Relaxed crystal structures

YScAl6 (P4/mmm), relaxed in r2SCAN:
{"group": "P4/mmm", "cell": {"a": 4.165, "c": 8.323}, "sites": [["Y", "1a", 0, 0, 0], ["Sc", "1b", 0, 0, 0.5], ["Al", "1c", 0.5, 0.5, 0], ["Al", "1d", 0.5, 0.5, 0.5], ["Al", "4i", 0, 0.5, 0.2587]]}

YNiAl4Si2 (R-3m), relaxed in r2SCAN:
{"group": "R-3m", "cell": {"a": 4.045, "c": 30.592}, "sites": [["Y", "3a", 0, 0, 0], ["Ni", "3b", 0, 0, 0.5], ["Si", "6c", 0, 0, 0.2758], ["Al", "6c", 0, 0, 0.4219], ["Al", "6c", 0, 0, 0.1897]]}

LuYAl6 (P4/mmm), relaxed in r2SCAN:
{"group": "P4/mmm", "cell": {"a": 4.206, "c": 8.408}, "sites": [["Y", "1a", 0, 0, 0], ["Lu", "1b", 0, 0, 0.5], ["Al", "1c", 0.5, 0.5, 0], ["Al", "1d", 0.5, 0.5, 0.5], ["Al", "4i", 0, 0.5, 0.2546]]}

YSc2Al9 (P4/mmm), relaxed in r2SCAN:
{"group": "P4/mmm", "cell": {"a": 4.138, "c": 12.414}, "sites": [["Y", "1a", 0, 0, 0], ["Sc", "2g", 0, 0, 0.3368], ["Al", "1c", 0.5, 0.5, 0], ["Al", "2h", 0.5, 0.5, 0.3359], ["Al", "4i", 0, 0.5, 0.1739], ["Al", "2e", 0, 0.5, 0.5]]}

YZrAl6 (P4/mmm), relaxed in r2SCAN:
{"group": "P4/mmm", "cell": {"a": 4.159, "c": 8.314}, "sites": [["Y", "1a", 0, 0, 0], ["Zr", "1b", 0, 0, 0.5], ["Al", "1c", 0.5, 0.5, 0], ["Al", "1d", 0.5, 0.5, 0.5], ["Al", "4i", 0, 0.5, 0.2559]]}

CaYAl6 (P4/mmm), relaxed in r2SCAN:
{"group": "P4/mmm", "cell": {"a": 4.259, "c": 8.505}, "sites": [["Y", "1a", 0, 0, 0], ["Ca", "1b", 0, 0, 0.5], ["Al", "1c", 0.5, 0.5, 0], ["Al", "1d", 0.5, 0.5, 0.5], ["Al", "4i", 0, 0.5, 0.2507]]}

YCoAl5 (P4/mmm), relaxed in r2SCAN:
{"group": "P4/mmm", "cell": {"a": 4.177, "c": 6.832}, "sites": [["Y", "1a", 0, 0, 0], ["Co", "1b", 0, 0, 0.5], ["Al", "1c", 0.5, 0.5, 0], ["Al", "4i", 0, 0.5, 0.3127]]}

YRhAl5 (P4/mmm), relaxed in r2SCAN:
{"group": "P4/mmm", "cell": {"a": 4.268, "c": 6.891}, "sites": [["Y", "1a", 0, 0, 0], ["Rh", "1b", 0, 0, 0.5], ["Al", "1c", 0.5, 0.5, 0], ["Al", "4i", 0, 0.5, 0.3055]]}

YSc2Al9H8 (Cm), no spin, relaxed in r2SCAN:
{"group": "Cm", "cell": {"a": 5.823, "b": 5.908, "c": 15.647, "beta": 92.56}, "sites": [["Sc", "2a", 0, 0, 0], ["Sc", "2a", 0.2216, 0, 0.3199], ["Y", "2a", 0.257, 0, 0.5804], ["Al", "2a", 0.5674, 0, 0.9021], ["Al", "2a", 0.7227, 0, 0.3147], ["Al", "2a", 0.7576, 0, 0.5992], ["Al", "4b", 0.4547, 0.2508, 0.1954], ["Al", "4b", 0.4887, 0.2502, 0.4447], ["Al", "4b", 0.5242, 0.2519, 0.7199], ["H", "2a", 0.2896, 0, 0.9286], ["H", "2a", 0.8561, 0, 0.8888], ["H", "4b", 0.0362, 0.2842, 0.8282], ["H", "4b", 0.1528, 0.3121, 0.9844], ["H", "4b", 0.424, 0.275, 0.0895]]}

YSc2Al9 (P63/mmc), relaxed in r2SCAN:
{"group": "P6_3/mmc", "cell": {"a": 5.895, "c": 14.172}, "sites": [["Y", "2b", 0, 0, 0.25], ["Sc", "4f", "1/3", "2/3", 0.0869], ["Al", "6h", 0.5112, 0.0224, 0.25], ["Al", "12k", 0.8306, 0.6612, 0.0802]]}

YSc2Al9 (Cmmm), relaxed in r2SCAN:
{"group": "Cmmm", "cell": {"a": 5.855, "b": 17.553, "c": 4.137}, "sites": [["Y", "2a", 0, 0, 0], ["Sc", "4i", 0, 0.3334, 0], ["Al", "2b", 0.5, 0, 0], ["Al", "4i", 0, 0.1696, 0], ["Al", "8q", 0.2554, 0.0866, 0.5], ["Al", "4f", 0.25, 0.25, 0.5]]}

YSc2Al9 (P-3m1), relaxed in r2SCAN:
{"group": "P-3m1", "cell": {"a": 5.857, "c": 7.153}, "sites": [["Y", "1a", 0, 0, 0], ["Sc", "2d", "1/3", "2/3", 0.329], ["Al", "3e", 0.5, 0, 0], ["Al", "6i", 0.8313, 0.1687, 0.3394]]}
